Relaxed structures: P212121 GeF2(011) on F-43m AgI(110)

2 cells of GeF2(011) on 3 of AgI(110), with [100] along [1-10]; the film is strained by +4.4% and +3.5% in the plane and −2.7% along its normal. The learned potential PET-MAD placed the film on the substrate, for up to three pairs of terminations. DFT then relaxed up to 6 Å on each side of the interface, with the rest of the substrate held and the rest of the film rigid, and the same atoms of each slab alone.

The interface (24 Ag, 80 F, 40 Ge and 24 I atoms), relaxed in r2SCAN+rVV10:
168
Lattice="4.6049 0 0 0 19.5369 0 0 0 51.84" pbc="T T F"
I 4.21 1.716 6.817
I 4.21 8.228 6.817
I 4.21 14.741 6.817
Ag 1.869 2.559 8.147
Ag 1.869 9.072 8.147
Ag 1.869 15.584 8.147
Ag 0.273 0.201 9.043
Ag 0.273 6.713 9.043
Ag 0.273 13.225 9.043
I 2.484 5.031 9.324
I 2.484 11.543 9.324
I 2.484 18.055 9.324
I 0 1.628 11.523
Ag 2.302 3.256 11.523
I 0 8.14 11.523
Ag 2.302 9.768 11.523
I 0 14.653 11.523
Ag 2.302 16.281 11.523
Ag 0 0 13.825
I 2.302 4.884 13.825
Ag 0 6.512 13.825
I 2.302 11.396 13.825
Ag 0 13.025 13.825
I 2.302 17.909 13.825
I 0 1.628 16.128
Ag 2.302 3.256 16.128
I 0 8.14 16.128
Ag 2.302 9.768 16.128
I 0 14.653 16.128
Ag 2.302 16.281 16.128
Ag 0 0 18.43
I 2.302 4.884 18.43
Ag 0 6.512 18.43
I 2.302 11.396 18.43
Ag 0 13.025 18.43
I 2.302 17.909 18.43
I 0.168 14.841 20.59
Ag 2.323 3.195 20.719
I 0.023 1.529 20.837
I 0.238 8.112 20.767
Ag 2.625 9.759 20.773
Ag 2.533 16.506 20.848
Ag 4.188 12.216 21.352
I 1.923 11.545 22.819
Ag 0.086 6.269 22.886
I 2.393 4.771 23.061
Ag 4.581 19.367 23.142
I 2.267 17.776 23.249
F 0.074 7.217 25.409
Ge 4.047 0.849 25.48
Ge 4.044 10.735 25.486
F 3.143 2.381 25.738
F 0.072 17.305 25.73
F 3.325 12.373 25.79
F 3.085 15.14 26.216
F 3.144 5.164 26.349
Ge 1.57 4.172 26.425
F 2.678 9.881 26.422
Ge 1.593 14.027 26.374
F 2.826 19.447 26.435
Ge 3.997 7.007 27.057
F 0.41 1.188 27.151
F 0.372 11.034 27.25
Ge 3.921 16.801 27.243
F 0.836 5.789 27.494
F 0.771 15.506 27.523
F 0.963 8.556 27.973
F 2.197 13.384 28.026
F 2.154 3.52 28.093
F 0.999 18.323 28.17
Ge 1.663 10.186 28.394
Ge 1.646 0.438 28.483
Ge 3.81 3.705 29.445
Ge 3.823 13.475 29.462
F 0.017 0.627 29.777
F 3.048 5.372 29.815
F 4.593 10.359 29.799
F 3.057 15.145 29.871
F 3.02 8.038 30.277
F 3.013 17.845 30.316
Ge 1.645 6.846 30.491
Ge 1.645 16.615 30.491
F 2.638 2.84 30.574
F 2.638 12.608 30.574
F 0.308 4.162 31.429
F 0.308 13.931 31.429
Ge 3.947 0.158 31.51
Ge 3.947 9.927 31.51
F 0.756 8.772 31.748
F 0.756 18.54 31.748
F 0.714 1.685 32.164
F 2.279 6.392 32.203
F 0.714 11.453 32.164
F 2.279 16.16 32.203
Ge 1.555 3.341 32.523
Ge 1.555 13.109 32.523
Ge 3.869 6.515 33.642
Ge 3.869 16.284 33.642
F 4.596 3.497 33.995
F 3.051 8.181 33.973
F 4.596 13.265 33.995
F 3.051 17.949 33.973
F 3.035 1.076 34.464
F 3.035 10.845 34.464
F 2.638 5.679 34.744
Ge 1.645 9.685 34.661
F 2.638 15.448 34.744
Ge 1.645 19.454 34.661
F 0.308 7.002 35.598
F 0.308 16.77 35.598
Ge 3.947 2.998 35.68
Ge 3.947 12.766 35.68
F 0.756 1.843 35.918
F 0.756 11.611 35.918
F 0.714 4.524 36.334
F 0.714 14.293 36.334
F 2.279 9.231 36.372
F 2.279 19 36.372
Ge 1.555 6.18 36.692
Ge 1.555 15.949 36.692
Ge 3.869 9.355 37.812
Ge 3.869 19.123 37.812
F 3.051 1.252 38.143
F 3.051 11.02 38.143
F 4.596 6.336 38.165
F 4.596 16.105 38.165
F 3.035 3.915 38.633
F 3.035 13.684 38.633
Ge 1.645 2.756 38.831
Ge 1.645 12.525 38.831
F 2.638 8.519 38.913
F 2.638 18.287 38.913
F 0.308 0.073 39.768
Ge 3.947 5.837 39.85
F 0.308 9.841 39.768
Ge 3.947 15.605 39.85
F 0.756 4.682 40.088
F 0.756 14.45 40.088
F 2.282 2.278 40.541
F 2.282 12.047 40.541
F 0.721 7.356 40.558
F 0.721 17.125 40.558
Ge 1.513 9.016 40.896
Ge 1.513 18.784 40.896
Ge 3.933 2.526 41.96
Ge 3.933 12.295 41.96
F 3.217 4.155 42.274
F 3.217 13.923 42.274
F 4.511 9.181 42.411
F 4.511 18.949 42.411
F 3.054 7.027 42.913
F 3.054 16.796 42.913
F 2.676 1.724 43.222
F 2.676 11.492 43.222
Ge 1.597 5.737 43.257
Ge 1.597 15.506 43.257
F 0.461 3.025 43.928
F 0.461 12.793 43.928
Ge 3.848 8.53 44.034
Ge 3.848 18.298 44.034
F 0.753 7.446 44.233
F 0.753 17.214 44.233
F 0.82 0.59 44.797
F 2.358 5.293 44.784
F 0.82 10.358 44.797
F 2.358 15.062 44.784
Ge 1.739 2.151 44.936
Ge 1.739 11.919 44.936

The strained slab of P212121 GeF2(011) alone (80 F and 40 Ge atoms), relaxed in r2SCAN+rVV10:
120
Lattice="4.6049 0 0 0 19.5369 0 0 0 33.6" pbc="T T F"
Ge 4.059 0.845 7.098
Ge 4.059 10.608 7.102
F 3.166 2.412 7.297
F 0.059 7.503 7.259
F 3.163 12.175 7.3
F 0.05 17.28 7.256
F 3.131 5.278 7.83
F 3.128 15.061 7.822
Ge 1.599 4.238 8.01
Ge 1.6 14.017 8.011
F 2.775 9.725 8.11
F 2.771 19.502 8.108
F 0.392 1.248 8.816
Ge 3.964 7.044 8.809
F 0.397 11.013 8.816
Ge 3.961 16.821 8.808
F 0.829 5.769 9.11
F 0.826 15.547 9.11
F 2.22 3.594 9.652
F 0.97 8.572 9.728
F 2.219 13.365 9.651
F 0.964 18.346 9.73
Ge 1.664 10.217 10.043
Ge 1.656 0.452 10.051
Ge 3.842 3.739 11.094
Ge 3.841 13.508 11.092
F 4.6 0.658 11.427
F 0.001 10.417 11.423
F 3.069 5.405 11.47
F 3.072 15.177 11.473
F 3.026 8.102 11.927
F 3.029 17.867 11.923
Ge 1.659 6.887 12.121
Ge 1.659 16.656 12.121
F 2.652 2.881 12.204
F 2.652 12.649 12.204
Ge 3.961 0.2 13.14
F 0.322 4.204 13.059
Ge 3.961 9.968 13.14
F 0.322 13.972 13.059
F 0.77 8.813 13.379
F 0.77 18.581 13.379
F 0.728 1.726 13.794
F 2.293 6.433 13.833
F 0.728 11.494 13.794
F 2.293 16.202 13.833
Ge 1.569 3.382 14.153
Ge 1.569 13.151 14.153
Ge 3.883 6.556 15.272
Ge 3.883 16.325 15.272
F 0.005 3.538 15.625
F 3.065 8.222 15.604
F 0.005 13.307 15.625
F 3.065 17.991 15.604
F 3.049 1.117 16.094
F 3.049 10.886 16.094
Ge 1.659 9.727 16.291
Ge 1.659 19.495 16.291
F 2.652 5.72 16.374
F 2.652 15.489 16.374
F 0.322 7.043 17.228
F 0.322 16.811 17.228
Ge 3.961 3.039 17.31
Ge 3.961 12.807 17.31
F 0.77 1.884 17.548
F 0.77 11.652 17.548
F 0.728 4.565 17.964
F 2.293 9.273 18.003
F 0.728 14.334 17.964
F 2.293 19.041 18.003
Ge 1.569 6.221 18.322
Ge 1.569 15.99 18.322
Ge 3.883 9.396 19.442
Ge 3.883 19.164 19.442
F 3.065 1.293 19.773
F 0.005 6.378 19.795
F 3.065 11.062 19.773
F 0.005 16.146 19.795
F 3.049 3.957 20.263
F 3.049 13.725 20.263
Ge 1.659 2.798 20.461
F 2.652 8.56 20.544
Ge 1.659 12.566 20.461
F 2.652 18.328 20.544
F 0.322 0.114 21.398
F 0.322 9.882 21.398
Ge 3.961 5.878 21.48
Ge 3.961 15.647 21.48
F 0.77 4.723 21.718
F 0.77 14.491 21.718
F 2.296 2.32 22.172
F 0.735 7.398 22.188
F 2.296 12.088 22.172
F 0.735 17.166 22.188
Ge 1.527 9.057 22.527
Ge 1.527 18.825 22.527
Ge 3.947 2.568 23.59
Ge 3.947 12.336 23.59
F 3.231 4.196 23.904
F 3.231 13.964 23.904
F 4.525 9.222 24.042
F 4.525 18.99 24.042
F 3.068 7.069 24.543
F 3.068 16.837 24.543
F 2.69 1.765 24.852
Ge 1.611 5.779 24.887
F 2.69 11.534 24.852
Ge 1.611 15.547 24.887
F 0.475 3.066 25.558
F 0.475 12.834 25.558
Ge 3.862 8.571 25.665
Ge 3.862 18.34 25.665
F 0.766 7.487 25.863
F 0.766 17.255 25.863
F 0.834 0.631 26.427
F 2.372 5.335 26.414
F 0.834 10.4 26.427
F 2.372 15.103 26.414
Ge 1.753 2.192 26.566
Ge 1.753 11.96 26.566
